Relaxed surfaces of MoSI (F-43m)

Miller indices refer to the conventional cell with roughly a = 10.5 Å. A slab's termination, or an adsorbate's site, needn't be the most stable one. Unless it was free, the lattice is the bulk crystal's, which may come from another functional.

A (100) slab (8 I, 8 Mo and 8 S atoms), relaxed in r2SCAN:
24
Lattice="7.404 0 0 0 7.404 0 0 0 22.4618" pbc="T T F"
I 0 1.973 7.103
I 0 5.431 7.103
S 3.702 1.866 7.312
S 3.702 5.538 7.312
Mo 2.297 3.702 7.744
Mo 5.107 3.702 7.744
Mo 3.702 2.297 9.647
Mo 3.702 5.107 9.647
I 1.865 0 9.905
I 5.539 0 9.905
S 1.836 3.702 10.009
S 5.568 3.702 10.009
S 0 1.866 12.453
S 0 5.538 12.453
I 3.702 1.837 12.557
I 3.702 5.567 12.557
Mo 1.405 0 12.815
Mo 5.999 0 12.815
Mo 0 1.405 14.718
Mo 0 5.999 14.718
S 1.836 0 15.15
S 5.568 0 15.15
I 1.729 3.702 15.359
I 5.675 3.702 15.359

A (511) slab (24 I, 24 Mo and 24 S atoms), relaxed in r2SCAN with the first 31 atoms held:
72
Lattice="7.404 0 0 -3.702 19.2362 0 0 0 27.7597" pbc="T T F"
Mo 3.702 10.507 11.653
Mo 1.39 0.267 12.155
Mo 6.014 0.267 12.155
I 3.702 2.122 12.325
S 0 2.158 12.337
S -1.833 11.752 12.357
S 1.833 11.752 12.357
Mo 3.702 13.182 12.409
S 0 5.686 13.335
I 3.702 5.723 13.344
I -1.871 15.314 13.366
I 1.871 15.314 13.366
Mo 3.702 17.631 13.668
Mo -1.39 7.392 14.17
Mo 1.39 7.392 14.17
I 3.702 9.246 14.341
Mo 0 1.07 14.424
S 0 9.282 14.353
S -1.833 18.877 14.372
S 1.833 18.877 14.372
I 1.831 3.202 15.381
I 5.573 3.202 15.381
S 0 12.81 15.35
I 3.702 12.847 15.359
Mo 0 5.52 15.683
Mo -1.39 14.516 16.185
Mo 1.39 14.516 16.185
S 1.869 6.765 16.387
S 5.535 6.765 16.387
S 0 16.407 16.368
I 3.702 16.371 16.356
I 0 3.68 7.097
S 3.702 3.511 7.323
I 0 7.007 8.101
Mo 2.288 5.163 8.221
Mo 5.116 5.163 8.221
S 3.702 7.045 8.265
I 0 10.867 9.113
S 3.702 10.704 9.288
I 1.823 1.12 9.38
I 5.581 1.12 9.38
Mo 3.702 3.317 9.686
I 0 14.199 10.071
Mo -2.297 12.366 10.185
Mo 2.297 12.366 10.185
S 3.702 14.251 10.291
S 1.847 4.598 10.413
S 5.557 4.598 10.413
Mo 3.702 6.058 10.422
I 1.855 8.205 11.322
I 5.549 8.205 11.322
S 3.702 17.801 11.316
I 0 17.855 11.432
Mo 0 8.216 16.402
S 3.702 0.644 17.199
I 0 0.674 17.37
I -1.735 10.251 17.614
I 1.735 10.251 17.614
Mo 0 12.623 17.638
Mo 2.304 2.31 18.129
Mo 5.1 2.31 18.129
S 3.702 4.22 18.426
S -1.851 13.848 18.418
S 1.851 13.848 18.418
Mo 0 15.295 18.401
I 0 4.259 18.508
Mo 3.702 0.33 19.492
I -1.743 17.294 19.609
I 1.743 17.294 19.609
S 1.836 1.52 20.348
S 5.568 1.52 20.348
Mo 3.702 2.872 20.306

A (311) slab (16 I, 16 Mo and 16 S atoms), relaxed in r2SCAN with the first 19 atoms held:
48
Lattice="7.404 0 0 -3.702 12.2782 0 0 0 27.525" pbc="T T F"
Mo 2.312 1.535 11.55
Mo 5.092 1.535 11.55
I 0 3.336 12.023
S 3.702 3.37 12.041
I -1.831 9.482 12.058
I 1.831 9.482 12.058
Mo 0 11.718 12.736
S 1.833 0.553 13.635
S 5.571 0.553 13.635
I 0 6.722 13.619
S 3.702 6.686 13.604
Mo 3.702 1.954 13.921
Mo -2.312 8.232 14.707
Mo 2.312 8.232 14.707
I 1.871 3.901 15.215
I 5.533 3.901 15.215
I 0 10.034 15.18
S 3.702 10.067 15.198
Mo 3.702 6.137 15.893
I 3.702 5.736 7.128
S 0 5.534 7.319
Mo -1.417 7.009 8.483
Mo 1.417 7.009 8.483
I 3.702 8.846 8.679
S 0 8.854 8.842
I 1.88 2.831 8.952
I 5.524 2.831 8.952
Mo 0 4.944 9.614
S 0 12.271 10.443
S 1.854 6.086 10.55
S 5.55 6.086 10.55
I 0 0.025 10.562
Mo 0 7.524 10.805
S 0 1.083 16.595
I 3.702 1.085 16.764
S -1.839 7.258 16.808
S 1.839 7.258 16.808
Mo 3.702 8.666 17.035
Mo 1.397 2.578 17.781
Mo 6.007 2.578 17.781
S 0 4.416 18.384
I 3.702 4.438 18.472
I -1.96 10.424 18.555
I 1.96 10.424 18.555
Mo 0 0.407 18.811
S 1.867 1.443 19.846
S 5.537 1.443 19.846
Mo 0 2.782 20.023

A (210) slab (20 I, 20 Mo and 20 S atoms), relaxed in r2SCAN:
60
Lattice="10.4709 0 0 -5.2354 11.7068 0 0 0 27.4913" pbc="T T F"
S -1.455 8.862 7.402
Mo 0.773 9.041 7.988
I -3.894 11.31 8.284
I -0.982 5.308 8.41
S 1.154 11.254 8.542
Mo -1.136 10.711 8.857
I 3.817 1.786 9.443
S 9.198 1.754 9.604
Mo -1.029 8.046 9.622
S 1.325 7.641 9.728
I 6.602 7.658 9.699
Mo 1.012 1.842 10.142
Mo 0.941 9.858 10.496
S 1.4 4.054 10.816
I 6.667 4.123 10.831
I 3.881 9.966 10.763
Mo -0.919 3.656 10.943
S -1.367 9.934 11.016
Mo 9.474 1.023 11.837
S 1.306 0.523 12.026
I 6.544 0.606 11.996
I -1.283 6.418 11.978
S 3.949 6.423 11.97
Mo 6.251 6.58 12.422
Mo 1.003 2.755 12.737
S -1.304 2.946 13.153
I 3.926 2.922 13.188
S -3.888 8.79 13.156
I 1.347 8.816 13.178
Mo 4.284 8.341 13.301
Mo 4.284 5.707 14.19
I 1.347 5.232 14.313
S 6.582 5.258 14.335
S -1.304 11.102 14.338
I 3.926 11.127 14.303
Mo 1.003 11.293 14.754
Mo 6.251 7.468 15.069
I 1.309 1.736 15.496
S 6.541 1.818 15.465
I -1.283 7.63 15.513
S 3.949 7.625 15.522
Mo 4.239 1.319 15.654
S -1.367 4.114 16.475
Mo -0.919 10.392 16.548
I 3.881 4.082 16.728
I -3.804 9.925 16.661
S 1.4 9.994 16.675
Mo 0.941 4.19 16.996
Mo 6.247 0.5 17.349
S 1.325 6.408 17.763
I 6.602 6.39 17.792
S 3.963 0.587 17.887
Mo -1.029 6.002 17.869
I 9.052 0.556 18.048
Mo -1.136 3.337 18.635
S 1.154 2.794 18.949
I -0.982 8.74 19.082
I 6.577 2.738 19.207
Mo 0.773 5.007 19.504
S -1.455 5.186 20.09
